Relaxed structures: P6/mmm VB2(10-11) on F-43m ZnS(110)

7 cells of VB2(10-11) on 4 of ZnS(110), with [10-1-2] along [1-10]; the film is strained by +2.8% and −4.3% in the plane and +0.5% along its normal. The learned potential PET-MAD placed the film on the substrate, for up to three pairs of terminations. DFT then relaxed up to 6 Å on each side of the interface, with the rest of the substrate held and the rest of the film rigid, and the same atoms of each slab alone.

The interface (84 B, 40 S, 42 V and 40 Zn atoms), relaxed in r2SCAN+rVV10:
206
Lattice="-7.595 0 0 -3.7975 -10.7409 0 0 0 43.2" pbc="T T F"
S -7.597 -6.62 6.875
S -3.799 -6.62 6.875
S -7.597 -1.25 6.875
S -3.799 -1.25 6.875
Zn -9.497 -7.673 7.44
Zn -5.699 -7.673 7.44
Zn -5.699 -2.303 7.44
Zn -1.902 -2.303 7.44
Zn -7.593 -5.375 8.815
Zn -3.796 -5.375 8.815
Zn -7.593 -0.004 8.815
Zn -3.796 -0.004 8.815
S -9.493 -9.398 8.917
S -5.695 -9.398 8.917
S -5.695 -4.027 8.917
S -1.898 -4.027 8.917
Zn -9.493 -8.045 10.823
Zn -5.695 -8.045 10.823
S -7.594 -6.694 10.774
S -3.796 -6.694 10.774
Zn -5.695 -2.675 10.823
Zn -1.898 -2.675 10.823
S -7.594 -1.323 10.774
S -3.796 -1.323 10.774
S -9.494 -9.398 12.694
S -5.696 -9.398 12.694
Zn -7.595 -5.37 12.694
Zn -3.798 -5.37 12.694
S -5.696 -4.028 12.694
S -1.899 -4.028 12.694
Zn -3.798 0 12.694
Zn 0 0 12.694
Zn -9.494 -8.056 14.592
Zn -5.696 -8.056 14.592
S -7.595 -6.713 14.592
S -3.798 -6.713 14.592
Zn -5.696 -2.685 14.592
Zn -1.899 -2.685 14.592
S -7.595 -1.343 14.592
S -3.798 -1.343 14.592
S -9.494 -9.398 16.491
S -5.696 -9.398 16.491
Zn -7.595 -5.37 16.491
Zn -3.798 -5.37 16.491
S -5.696 -4.028 16.491
S -1.899 -4.028 16.491
Zn -3.798 0 16.491
Zn 0 0 16.491
Zn -9.494 -8.056 18.39
Zn -5.696 -8.056 18.39
S -7.595 -6.713 18.39
S -3.798 -6.713 18.39
Zn -5.696 -2.685 18.39
Zn -1.899 -2.685 18.39
S -7.595 -1.343 18.39
S -3.798 -1.343 18.39
Zn -3.817 -5.339 20.245
Zn -11.367 -10.722 20.269
S -9.464 -9.405 20.258
S -5.691 -9.426 20.271
Zn -7.581 -5.358 20.304
S -1.902 -4.055 20.282
S -5.699 -4.004 20.303
Zn -3.786 -0.024 20.293
Zn -5.674 -8.088 22.125
Zn -9.523 -8.015 22.133
S -3.832 -6.725 22.085
Zn -5.692 -2.577 22.145
S -7.657 -1.397 22.095
S -7.564 -6.728 22.231
Zn -1.868 -2.797 22.243
S -3.719 -1.356 22.197
S -9.718 -9.494 23.823
Zn -7.733 -10.7 24.003
Zn -3.833 -5.523 24.029
S -1.915 -4.183 24.141
S -5.474 -3.776 24.12
Zn -7.33 -0.583 24.22
S -5.797 -9.156 24.298
Zn -7.156 -6.177 24.404
B -8.475 -4.578 25.795
B -4.662 -3.133 25.757
B -4.647 -9.221 25.854
B -4.658 -6.177 25.919
B -0.863 -1.549 25.899
B -8.516 -7.691 25.979
B -4.706 -0.039 26.025
V -6.303 -10.735 26.344
V -10.087 -9.218 26.336
V -6.309 -7.74 26.336
V -2.498 -3.115 26.343
B -4.119 -1.608 26.339
B -4.112 -7.706 26.441
V -2.504 -6.171 26.41
B -7.953 -6.136 26.442
V -6.317 -4.601 26.354
B -7.906 -3.078 26.447
V -6.29 -1.547 26.433
B -7.95 -9.22 26.518
B -4.134 -4.623 26.526
B -0.328 -0.005 26.478
B -3.079 -1.573 27.832
B -6.86 -9.232 27.89
B -3.07 -7.701 27.874
B -6.874 -6.149 27.854
B -3.061 -4.618 27.888
B -6.871 -3.099 27.884
B -6.864 -0.011 27.884
V -8.492 -7.693 28.25
V -4.717 -6.157 28.214
V -0.92 -1.557 28.219
V -4.691 -0.018 28.25
V -4.694 -9.224 28.258
V -8.491 -4.622 28.262
V -4.691 -3.098 28.267
B -6.318 -7.689 28.537
B -2.52 -3.087 28.545
B -6.322 -1.556 28.547
B -2.522 -0.035 28.532
B -10.122 -9.228 28.562
B -2.524 -6.162 28.55
B -6.325 -4.625 28.553
B -9.025 -9.23 29.864
B -5.232 -7.691 29.859
B -9.031 -6.159 29.867
B -5.231 -4.628 29.86
B -1.432 -3.09 29.86
B -5.234 -1.558 29.868
B -1.435 -0.027 29.856
V -6.867 -9.232 30.194
V -3.067 -7.7 30.202
V -6.862 -6.164 30.204
V -3.066 -4.626 30.202
V -6.866 -3.096 30.205
V -3.068 -1.564 30.202
V -6.863 -0.02 30.202
B -4.686 -9.23 30.506
B -8.484 -7.696 30.506
B -4.686 -6.161 30.506
B -8.484 -4.627 30.506
B -4.686 -3.093 30.506
B -0.889 -1.558 30.506
B -4.686 -0.024 30.506
B -3.61 -9.23 31.829
B -7.407 -7.696 31.829
B -3.61 -6.162 31.829
B -7.407 -4.627 31.829
B -3.61 -3.093 31.829
B -7.408 -1.558 31.829
B -3.61 -0.024 31.829
V -9.037 -9.231 32.153
V -5.24 -7.696 32.153
V -9.037 -6.162 32.153
V -5.24 -4.628 32.153
V -1.442 -3.093 32.153
V -5.24 -1.559 32.153
V -1.442 -0.024 32.153
B -6.877 -9.23 32.471
B -3.08 -7.696 32.471
B -6.877 -6.161 32.471
B -3.08 -4.627 32.471
B -6.877 -3.093 32.471
B -3.08 -1.558 32.471
B -6.877 -0.024 32.471
B -5.804 -9.231 33.797
B -9.602 -7.696 33.797
B -5.804 -6.162 33.797
B -2.007 -4.627 33.797
B -5.804 -3.093 33.797
B -2.007 -1.559 33.797
B -5.804 -0.024 33.797
V -3.633 -9.231 34.076
V -7.43 -7.697 34.076
V -3.633 -6.162 34.076
V -7.43 -4.628 34.076
V -3.633 -3.093 34.076
V -7.43 -1.559 34.076
V -3.633 -0.024 34.076
B -9.059 -9.23 34.456
B -5.261 -7.696 34.456
B -9.059 -6.162 34.456
B -5.261 -4.627 34.456
B -1.464 -3.093 34.456
B -5.261 -1.558 34.456
B -1.464 -0.024 34.456
B -8.05 -9.231 35.985
V -5.87 -9.232 35.954
V -9.668 -7.697 35.954
B -4.252 -7.697 35.985
B -8.05 -6.162 35.985
V -5.87 -6.163 35.954
B -4.252 -4.628 35.985
V -2.073 -4.628 35.954
B -8.05 -3.093 35.985
V -5.871 -3.094 35.954
B -4.252 -1.559 35.985
V -2.073 -1.56 35.954
V -5.87 -0.025 35.954
B -0.455 -0.025 35.985
B -3.646 -9.233 36.383
B -7.444 -7.699 36.383
B -3.646 -6.164 36.383
B -7.444 -4.63 36.383
B -3.646 -3.095 36.383
B -7.444 -1.561 36.383
B -3.646 -0.026 36.383

The strained slab of P6/mmm VB2(10-11) alone (84 B and 42 V atoms), relaxed in r2SCAN+rVV10:
126
Lattice="-7.595 0 0 -3.7975 -10.7409 0 0 0 24" pbc="T T F"
B -4.702 -9.229 6.795
B -8.5 -7.694 6.795
B -4.702 -6.16 6.795
B -8.5 -4.625 6.795
B -4.702 -3.091 6.795
B -0.904 -1.557 6.795
B -4.702 -0.022 6.795
B -7.903 -9.229 7.138
B -4.106 -7.695 7.138
B -7.903 -6.16 7.138
B -4.106 -4.626 7.138
B -7.903 -3.091 7.138
B -4.106 -1.557 7.138
B -0.308 -0.022 7.138
V -10.092 -9.229 7.209
V -6.295 -7.695 7.209
V -2.498 -6.16 7.209
V -6.295 -4.626 7.209
V -2.497 -3.092 7.209
V -6.295 -1.557 7.209
V -2.497 -0.023 7.209
B -6.892 -9.231 8.695
B -3.095 -7.697 8.695
B -6.892 -6.162 8.695
B -3.095 -4.628 8.695
B -6.892 -3.093 8.695
B -3.095 -1.559 8.695
B -6.892 -0.025 8.695
V -4.713 -9.229 9.084
V -8.511 -7.694 9.084
V -4.713 -6.16 9.084
V -8.511 -4.626 9.084
V -4.713 -3.091 9.084
V -0.915 -1.557 9.084
V -4.713 -0.022 9.084
B -10.133 -9.231 9.37
B -6.335 -7.696 9.37
B -2.538 -6.162 9.37
B -6.335 -4.627 9.37
B -2.538 -3.093 9.37
B -6.335 -1.558 9.37
B -2.538 -0.024 9.37
B -9.044 -9.232 10.688
B -5.246 -7.697 10.688
B -9.044 -6.163 10.688
B -5.246 -4.629 10.688
B -1.449 -3.094 10.688
B -5.246 -1.56 10.688
B -1.449 -0.025 10.688
V -6.876 -9.236 11.025
V -3.079 -7.702 11.025
V -6.876 -6.168 11.025
V -3.079 -4.633 11.025
V -6.876 -3.099 11.025
V -3.079 -1.564 11.025
V -6.876 -0.03 11.025
B -4.7 -9.234 11.334
B -8.497 -7.699 11.334
B -4.7 -6.165 11.334
B -8.497 -4.631 11.334
B -4.7 -3.096 11.334
B -0.902 -1.562 11.334
B -4.7 -0.027 11.334
B -3.623 -9.234 12.657
B -7.421 -7.7 12.657
B -3.623 -6.165 12.657
B -7.421 -4.631 12.657
B -3.623 -3.096 12.657
B -7.421 -1.562 12.657
B -3.623 -0.027 12.657
V -9.051 -9.235 12.98
V -5.253 -7.7 12.98
V -9.051 -6.166 12.98
V -5.253 -4.631 12.98
V -1.456 -3.097 12.98
V -5.253 -1.562 12.98
V -1.456 -0.028 12.98
B -6.891 -9.234 13.298
B -3.093 -7.699 13.298
B -6.891 -6.165 13.298
B -3.093 -4.631 13.298
B -6.891 -3.096 13.298
B -3.093 -1.562 13.298
B -6.891 -0.027 13.298
B -5.818 -9.234 14.624
B -9.615 -7.7 14.624
B -5.818 -6.165 14.624
B -2.02 -4.631 14.624
B -5.818 -3.097 14.624
B -2.02 -1.562 14.624
B -5.818 -0.028 14.624
V -3.646 -9.235 14.903
V -7.444 -7.7 14.903
V -3.646 -6.166 14.903
V -7.444 -4.631 14.903
V -3.646 -3.097 14.903
V -7.444 -1.562 14.903
V -3.646 -0.028 14.903
B -9.072 -9.234 15.283
B -5.275 -7.7 15.283
B -9.072 -6.165 15.283
B -5.275 -4.631 15.283
B -1.477 -3.096 15.283
B -5.275 -1.562 15.283
B -1.477 -0.027 15.283
B -8.063 -9.235 16.813
V -5.884 -9.235 16.782
V -9.681 -7.701 16.782
B -4.266 -7.7 16.813
B -8.063 -6.166 16.813
V -5.884 -6.167 16.782
B -4.266 -4.631 16.813
V -2.086 -4.632 16.782
B -8.063 -3.097 16.813
V -5.884 -3.098 16.782
B -4.266 -1.563 16.813
V -2.086 -1.563 16.782
V -5.884 -0.029 16.782
B -0.468 -0.028 16.813
B -3.66 -9.237 17.21
B -7.457 -7.702 17.21
B -3.66 -6.168 17.21
B -7.457 -4.633 17.21
B -3.66 -3.099 17.21
B -7.457 -1.565 17.21
B -3.66 -0.03 17.21
